Relaxed structures: P-3m1 ZrS2(0001) on P4/nmm SnO(001)

6 cells of ZrS2(0001) on 5 of SnO(001), with [11-20] along [100]; the film is strained by +3.2% and −0.7% in the plane and −0.5% along its normal. The learned potential PET-MAD placed the film on the substrate, for up to three pairs of terminations. DFT then relaxed up to 6 Å on each side of the interface, with the rest of the substrate held and the rest of the film rigid, and the same atoms of each slab alone.

The slab of P4/nmm SnO(001) alone (50 O and 50 Sn atoms), relaxed in r2SCAN+rVV10:
100
Lattice="3.7972 0 0 0 18.9861 0 0 0 35.84" pbc="T T F"
Sn 3.792 1.901 7.088
Sn 3.792 5.698 7.088
Sn 3.792 9.496 7.088
Sn 3.792 13.293 7.088
Sn 3.792 17.09 7.088
O 3.792 0.004 8.249
O 1.893 1.902 8.25
O 3.792 3.801 8.249
O 1.893 5.699 8.25
O 3.792 7.598 8.249
O 1.893 9.496 8.25
O 3.792 11.395 8.249
O 1.893 13.294 8.25
O 3.792 15.192 8.249
O 1.893 17.091 8.25
Sn 1.894 0.003 9.402
Sn 1.894 3.8 9.402
Sn 1.894 7.598 9.402
Sn 1.894 11.395 9.402
Sn 1.894 15.192 9.402
Sn 0 1.899 11.993
Sn 0 5.696 11.993
Sn 0 9.493 11.993
Sn 0 13.29 11.993
Sn 0 17.087 11.993
O 0 0 13.145
O 1.899 1.899 13.145
O 0 3.797 13.145
O 1.899 5.696 13.145
O 0 7.594 13.145
O 1.899 9.493 13.145
O 0 11.392 13.145
O 1.899 13.29 13.145
O 0 15.189 13.145
O 1.899 17.087 13.145
Sn 1.899 0 14.297
Sn 1.899 3.797 14.297
Sn 1.899 7.594 14.297
Sn 1.899 11.392 14.297
Sn 1.899 15.189 14.297
Sn 0 1.899 16.764
Sn 0 5.696 16.764
Sn 0 9.493 16.764
Sn 0 13.29 16.764
Sn 0 17.087 16.764
O 0 0 17.916
O 1.899 1.899 17.916
O 0 3.797 17.916
O 1.899 5.696 17.916
O 0 7.594 17.916
O 1.899 9.493 17.916
O 0 11.392 17.916
O 1.899 13.29 17.916
O 0 15.189 17.916
O 1.899 17.087 17.916
Sn 1.899 0 19.067
Sn 1.899 3.797 19.067
Sn 1.899 7.594 19.067
Sn 1.899 11.392 19.067
Sn 1.899 15.189 19.067
Sn 0 1.899 21.535
Sn 0 5.696 21.535
Sn 0 9.493 21.535
Sn 0 13.29 21.535
Sn 0 17.087 21.535
O 0 0 22.686
O 1.899 1.899 22.686
O 0 3.797 22.686
O 1.899 5.696 22.686
O 0 7.594 22.686
O 1.899 9.493 22.686
O 0 11.392 22.686
O 1.899 13.29 22.686
O 0 15.189 22.686
O 1.899 17.087 22.686
Sn 1.899 0 23.838
Sn 1.899 3.797 23.838
Sn 1.899 7.594 23.838
Sn 1.899 11.392 23.838
Sn 1.899 15.189 23.838
Sn 0.003 1.896 26.389
Sn 0.003 5.692 26.388
Sn 0.003 9.488 26.388
Sn 0.003 13.287 26.388
Sn 0.003 17.085 26.388
O 1.902 1.896 27.541
O 0.004 3.794 27.543
O 1.902 5.692 27.541
O 0.003 7.59 27.542
O 1.902 9.489 27.541
O 0.003 11.388 27.541
O 1.902 13.286 27.541
O 0.003 15.186 27.541
O 1.901 17.085 27.542
O 0.003 18.984 27.542
Sn 1.903 3.794 28.699
Sn 1.902 7.59 28.699
Sn 1.902 11.387 28.698
Sn 1.902 15.186 28.698
Sn 1.902 18.983 28.699

The strained slab of P-3m1 ZrS2(0001) alone (48 S and 24 Zr atoms), relaxed in r2SCAN+rVV10:
72
Lattice="3.7972 0 0 0 18.9861 0 0 0 33.6" pbc="T T F"
S 3.401 1.867 6.704
S 1.502 5.035 6.705
S 3.401 8.197 6.705
S 1.502 11.363 6.704
S 3.401 14.527 6.704
S 1.501 17.691 6.704
Zr 1.5 0.829 8.123
Zr 3.4 3.993 8.122
Zr 1.5 7.158 8.124
Zr 3.401 10.322 8.12
Zr 1.504 13.488 8.123
Zr 3.401 16.651 8.123
S 1.502 2.961 9.538
S 3.401 6.125 9.538
S 1.502 9.291 9.537
S 3.401 12.454 9.537
S 1.501 15.619 9.539
S 3.401 18.784 9.537
S 3.403 1.938 12.466
S 1.504 5.103 12.466
S 3.403 8.267 12.466
S 1.504 11.431 12.466
S 3.403 14.596 12.466
S 1.504 17.76 12.466
Zr 1.507 0.9 13.886
Zr 3.405 4.065 13.886
Zr 1.507 7.229 13.886
Zr 3.405 10.393 13.886
Zr 1.507 13.558 13.886
Zr 3.405 16.722 13.886
S 1.504 3.023 15.306
S 3.402 6.187 15.306
S 1.504 9.351 15.306
S 3.402 12.516 15.306
S 1.504 15.68 15.306
S 3.402 18.845 15.306
S 3.403 1.938 18.293
S 1.504 5.103 18.293
S 3.403 8.267 18.293
S 1.504 11.431 18.293
S 3.403 14.596 18.293
S 1.504 17.76 18.293
Zr 1.507 0.9 19.714
Zr 3.405 4.065 19.714
Zr 1.507 7.229 19.714
Zr 3.405 10.393 19.714
Zr 1.507 13.558 19.714
Zr 3.405 16.722 19.714
S 1.504 3.023 21.133
S 3.402 6.187 21.133
S 1.504 9.351 21.133
S 3.402 12.516 21.133
S 1.504 15.68 21.133
S 3.402 18.845 21.133
S 3.399 2 24.063
S 1.5 5.165 24.063
S 3.399 8.329 24.063
S 1.5 11.493 24.063
S 3.399 14.658 24.063
S 1.5 17.822 24.063
Zr 1.5 0.959 25.479
Zr 3.399 4.123 25.479
Zr 1.5 7.287 25.479
Zr 3.399 10.452 25.479
Zr 1.5 13.616 25.479
Zr 3.399 16.78 25.479
S 1.498 3.09 26.896
S 3.397 6.255 26.896
S 1.498 9.419 26.896
S 3.397 12.584 26.896
S 1.498 15.748 26.896
S 3.397 18.912 26.896
